Relaxed crystal structures

SrGeTeO6 (P312), relaxed in PBEsol:
{"group": "P312", "cell": {"a": 5.092, "c": 5.411}, "sites": [["Sr", "1a", 0, 0, 0], ["Ge", "1d", "1/3", "2/3", 0.5], ["Te", "1f", "2/3", "1/3", 0.5], ["O", "6l", 0.0044, 0.3819, 0.7007]]}
